Relaxed structures from a DFT study of O2 on S's site in free-standing monolayer 1T-PtS2

They can include metastable forms and reference structures, such as a clean host or a free molecule. Learned potentials proposed many of the starting structures, and made any amorphous part.

A slab (O2Pt25S49, charge +2), relaxed in rev-vdW-DF2:
76
Lattice="17.756 0 0 -8.878 15.3771 0 0 0 18" pbc="T T F"
O 0.802 3.617 7.339
S -0.507 4.418 7.624
S 1.926 0.89 7.826
S 15.935 1.017 7.847
S 3.678 4.049 8
S 1.767 7.183 7.98
S 3.546 10.259 8.044
S 5.319 13.332 8.024
S 5.39 1.003 8.12
S 12.382 1.046 8.075
S 14.14 4.087 8.098
S -1.865 7.236 8.065
S 5.344 7.171 8.072
S -3.553 10.264 8.149
S -0.021 10.253 8.109
S 7.108 10.257 8.086
S 10.664 10.258 8.127
S -5.282 13.302 8.094
S 1.768 13.333 8.104
S 8.899 13.359 8.059
S 8.885 1.017 8.166
S 7.123 4.074 8.159
S 10.642 4.094 8.171
S 8.882 7.172 8.168
S 12.404 7.185 8.15
S -1.769 13.328 8.182
Pt 1.874 2.97 8.99
Pt 0.03 0.088 9.076
Pt -1.748 3.061 9.114
Pt 14.209 0.018 9.225
Pt -0.054 6.138 9.172
Pt 3.532 6.107 9.223
Pt 14.185 6.137 9.348
Pt 1.787 9.208 9.293
Pt 5.312 9.231 9.317
Pt -7.102 12.331 9.321
Pt 3.568 12.301 9.297
Pt 7.116 12.338 9.273
Pt -5.296 15.358 9.295
Pt 5.335 3.048 9.367
Pt 8.884 3.056 9.428
Pt 12.423 3.064 9.38
Pt 7.091 6.147 9.37
Pt 10.647 6.147 9.407
Pt -5.331 9.241 9.402
Pt -1.786 9.227 9.377
Pt 8.874 9.244 9.363
Pt -3.548 12.3 9.396
Pt 0.017 12.289 9.366
Pt -1.757 15.37 9.416
Pt 1.791 15.37 9.375
O 0.067 2.111 9.741
S 1.699 4.971 10.295
S 7.169 14.463 10.429
S 14.293 2.021 10.5
S 3.432 2.054 10.506
S -1.738 5.049 10.476
S 0.033 8.149 10.526
S 3.54 8.136 10.511
S 5.348 11.297 10.536
S -7.16 14.448 10.473
S 5.272 5.126 10.57
S 8.86 5.126 10.649
S 12.444 5.111 10.645
S -3.554 8.175 10.614
S 7.077 8.219 10.581
S 10.637 8.215 10.636
S 1.82 11.245 10.571
S -5.355 11.304 10.622
S -1.756 11.266 10.644
S 8.867 11.328 10.568
S 0.036 14.328 10.645
S 3.61 14.345 10.556
S -3.566 14.359 10.646
S 7.094 2.041 10.661
S 10.679 2.026 10.654

A slab (O2Pt25S49, charge +1, net moment 1 μB), relaxed in rev-vdW-DF2:
76
Lattice="17.756 0 0 -8.878 15.3771 0 0 0 18" pbc="T T F"
S 1.791 0.999 7.014
S 15.948 1.016 7.032
S -0.018 4.142 7.019
S 5.35 1.023 7.131
S -1.794 7.189 7.141
S -5.335 13.289 7.137
S 5.323 13.311 7.149
S 8.878 1.029 7.177
S 12.417 1.031 7.156
S 3.51 4.074 7.182
S 7.116 4.111 7.185
S 10.66 4.104 7.197
S 14.235 4.087 7.186
S 1.784 7.176 7.154
S 5.316 7.166 7.207
S 8.876 7.181 7.22
S 12.428 7.172 7.191
S -3.554 10.243 7.171
S -0.001 10.25 7.171
S 3.552 10.248 7.183
S 7.099 10.256 7.204
S 10.641 10.252 7.195
S -1.776 13.33 7.162
S 1.775 13.325 7.173
S 8.868 13.37 7.181
Pt 3.546 0.002 8.347
Pt -0.01 0.07 8.285
Pt 1.695 3.032 8.295
Pt -1.724 3.053 8.287
Pt -0.016 6.143 8.347
Pt 7.104 0.001 8.412
Pt 10.657 0.001 8.415
Pt 14.21 0.003 8.354
Pt 5.316 3.065 8.422
Pt 8.88 3.077 8.433
Pt 12.452 3.072 8.418
Pt -3.541 6.141 8.411
Pt 3.528 6.126 8.426
Pt 7.1 6.146 8.445
Pt 10.659 6.153 8.447
Pt -5.327 9.227 8.429
Pt -1.779 9.222 8.412
Pt 1.771 9.219 8.413
Pt 5.32 9.228 8.441
Pt -7.113 12.325 8.402
Pt -3.566 12.304 8.394
Pt -0.003 12.302 8.414
Pt 3.554 12.303 8.415
Pt 7.105 12.325 8.416
Pt 8.871 9.235 8.453
O -0.003 2.056 9.129
S 3.472 2.067 9.508
S 14.29 2.044 9.596
S -1.741 5.067 9.601
S 1.704 5.057 9.605
S -0.007 8.173 9.643
S -1.792 11.285 9.649
S -7.136 14.43 9.596
S -3.575 14.365 9.64
S 3.573 14.365 9.645
S 7.136 14.431 9.597
S 7.094 2.049 9.666
S 10.666 2.052 9.657
S 5.311 5.108 9.678
S 8.883 5.123 9.69
S 12.45 5.119 9.673
S -3.547 8.191 9.661
S 3.536 8.182 9.658
S 7.093 8.2 9.695
S 10.658 8.209 9.688
S -5.34 11.292 9.653
S 1.772 11.274 9.66
S 5.333 11.293 9.667
S 8.882 11.315 9.673
S -0.003 14.353 9.658
O 3.421 2.038 10.986

A slab (O2Pt25S49), relaxed in rev-vdW-DF2:
76
Lattice="17.756 0 0 -8.878 15.3771 0 0 0 18" pbc="T T F"
S 1.789 1.008 7.032
S 15.952 1.013 7.048
S -0.036 4.148 7.025
S 5.342 1.029 7.145
S -5.332 13.27 7.137
S 8.877 1.032 7.192
S 12.415 1.033 7.165
S 3.51 4.092 7.189
S 7.128 4.125 7.195
S 10.661 4.104 7.217
S 14.229 4.083 7.202
S -1.794 7.186 7.159
S 1.784 7.186 7.164
S 5.321 7.173 7.221
S 8.877 7.181 7.235
S 12.427 7.171 7.215
S -3.559 10.244 7.191
S 3.554 10.25 7.198
S -0.002 10.252 7.186
S 7.102 10.258 7.225
S 10.643 10.252 7.218
S -1.777 13.326 7.182
S 1.774 13.327 7.185
S 5.324 13.314 7.166
S 8.872 13.364 7.206
Pt -0.005 0.072 8.3
Pt -1.723 3.044 8.298
Pt 1.695 3.046 8.295
Pt 7.096 0.002 8.423
Pt 10.655 0.003 8.427
Pt 14.212 0.007 8.37
Pt 5.308 3.077 8.421
Pt 8.881 3.077 8.448
Pt 12.451 3.071 8.434
Pt -3.539 6.134 8.429
Pt -0.009 6.145 8.363
Pt 3.528 6.134 8.433
Pt -1.779 9.222 8.427
Pt 1.772 9.223 8.429
Pt 12.427 9.226 8.45
Pt -7.115 12.32 8.429
Pt -3.558 12.298 8.421
Pt -0.003 12.303 8.43
Pt 3.552 12.306 8.43
Pt 7.106 12.328 8.437
Pt -5.339 15.37 8.357
Pt 10.658 6.149 8.468
Pt 7.097 6.152 8.468
Pt 5.321 9.228 8.458
Pt 8.874 9.235 8.474
O -0.005 2.06 9.164
S 3.471 2.039 9.493
S 14.289 2.041 9.615
S -1.732 5.061 9.61
S 1.711 5.058 9.609
S -7.135 14.424 9.608
S -3.582 14.36 9.646
S 7.135 14.434 9.615
S 10.666 2.047 9.68
S 7.084 2.055 9.669
S 5.304 5.109 9.687
S 8.878 5.122 9.707
S 12.451 5.113 9.693
S -3.544 8.188 9.676
S -0.003 8.174 9.657
S 3.535 8.186 9.681
S 7.091 8.204 9.715
S 10.656 8.205 9.709
S -5.336 11.29 9.675
S -1.781 11.278 9.674
S 1.773 11.277 9.676
S 5.328 11.295 9.683
S 8.875 11.308 9.699
S -0.006 14.356 9.673
S 3.571 14.367 9.658
O 3.428 2.023 10.975

A slab (O2Pt25S49, charge -1, net moment 1 μB), relaxed in r2SCAN+rVV10:
76
Lattice="17.6178 0 0 -8.8089 15.2574 0 0 0 18" pbc="T T F"
S -0.027 4.11 7.048
S 1.76 1.009 7.053
S 5.298 1.023 7.129
S 15.839 1.008 7.068
S 3.52 4.074 7.147
S -5.293 13.173 7.131
S 8.81 1.027 7.174
S 12.322 1.026 7.155
S 7.079 4.096 7.175
S 10.568 4.076 7.196
S 14.091 4.067 7.169
S -1.78 7.13 7.153
S 1.772 7.128 7.158
S 5.293 7.131 7.197
S 8.808 7.126 7.22
S 12.321 7.125 7.196
S -3.533 10.165 7.178
S -0.001 10.172 7.169
S 3.529 10.17 7.184
S 7.043 10.157 7.199
S 10.565 10.159 7.198
S -1.764 13.222 7.161
S 1.762 13.226 7.166
S 5.286 13.214 7.158
S 8.808 13.215 7.158
Pt -0.007 0.037 8.299
Pt -1.725 3.034 8.298
Pt 1.705 3.045 8.301
Pt 3.51 0.004 8.355
Pt 7.041 0.003 8.403
Pt 10.573 0.004 8.412
Pt 14.103 0.009 8.368
Pt 12.353 3.049 8.421
Pt 5.269 3.051 8.402
Pt 8.81 3.054 8.432
Pt -3.51 6.087 8.419
Pt -0.008 6.1 8.364
Pt 3.501 6.085 8.421
Pt -5.287 9.154 8.439
Pt -1.765 9.153 8.415
Pt 1.76 9.153 8.417
Pt 5.28 9.157 8.445
Pt -7.058 12.225 8.416
Pt -3.53 12.205 8.407
Pt -0.002 12.209 8.411
Pt 3.526 12.211 8.415
Pt 7.052 12.233 8.422
Pt 7.04 6.105 8.451
Pt 10.577 6.101 8.453
Pt 8.805 9.165 8.457
O -0.011 2.053 9.147
S 3.451 2.035 9.48
S 14.171 2.029 9.61
S -1.717 5.029 9.612
S 1.698 5.034 9.617
S -0.003 8.121 9.649
S -7.075 14.307 9.604
S -3.548 14.251 9.632
S 3.537 14.253 9.647
S 7.074 14.316 9.615
S 7.031 2.033 9.657
S 10.579 2.029 9.669
S 5.261 5.068 9.668
S 8.808 5.08 9.692
S 12.357 5.074 9.677
S -3.514 8.135 9.671
S 3.509 8.134 9.676
S 7.036 8.141 9.699
S 10.575 8.142 9.696
S -5.285 11.201 9.668
S -1.762 11.195 9.66
S 1.757 11.193 9.661
S 5.28 11.203 9.675
S 8.805 11.222 9.676
S -0.006 14.243 9.656
O 3.453 2.02 10.952

A slab (O2Pt25S49, charge -1, net moment 1 μB), relaxed in rev-vdW-DF2:
76
Lattice="17.756 0 0 -8.878 15.3771 0 0 0 18" pbc="T T F"
S 1.78 1.015 7.042
S 15.963 1.013 7.05
S -0.024 4.142 7.033
S 5.34 1.031 7.124
S 12.418 1.031 7.137
S 3.545 4.103 7.144
S 14.203 4.098 7.148
S -1.792 7.185 7.135
S 1.787 7.183 7.147
S -5.333 13.279 7.118
S 5.326 13.317 7.143
S 8.876 13.326 7.147
S 8.877 1.032 7.162
S 7.132 4.126 7.162
S 10.65 4.107 7.176
S 5.331 7.184 7.186
S 8.876 7.181 7.201
S 12.418 7.18 7.175
S -3.559 10.245 7.159
S 3.555 10.25 7.171
S 7.097 10.237 7.182
S 10.648 10.239 7.177
S 0 10.252 7.155
S -1.778 13.327 7.15
S 1.776 13.329 7.154
Pt -0.006 0.04 8.283
Pt 3.54 0 8.345
Pt -1.739 3.057 8.279
Pt 1.716 3.068 8.291
Pt -0.008 6.148 8.348
Pt 7.097 0.002 8.395
Pt 10.656 0.004 8.398
Pt 14.213 0.008 8.35
Pt 5.314 3.077 8.396
Pt 8.88 3.078 8.417
Pt 12.45 3.072 8.401
Pt -3.538 6.134 8.399
Pt 3.529 6.133 8.413
Pt 10.661 6.148 8.432
Pt 7.096 6.152 8.436
Pt -5.328 9.226 8.418
Pt -1.778 9.225 8.397
Pt 1.773 9.224 8.404
Pt 5.322 9.229 8.43
Pt 8.874 9.237 8.438
Pt -7.113 12.319 8.399
Pt -3.557 12.299 8.392
Pt -0.002 12.304 8.399
Pt 3.553 12.307 8.402
Pt 7.107 12.329 8.406
O -0.01 2.064 9.137
S 3.478 2.05 9.48
S 14.282 2.046 9.59
S 7.09 2.05 9.647
S -1.734 5.067 9.593
S 1.708 5.074 9.607
S -3.543 8.197 9.65
S -0.005 8.185 9.634
S -5.328 11.286 9.649
S -1.777 11.28 9.645
S 1.772 11.28 9.648
S -7.133 14.417 9.59
S -3.575 14.359 9.623
S -0.003 14.354 9.645
S 3.565 14.365 9.632
S 7.129 14.431 9.599
S 10.664 2.047 9.651
S 5.305 5.11 9.659
S 8.88 5.121 9.673
S 12.454 5.113 9.656
S 3.537 8.2 9.664
S 7.093 8.206 9.682
S 10.658 8.206 9.674
S 5.323 11.291 9.659
S 8.875 11.308 9.658
O 3.477 2.035 10.967
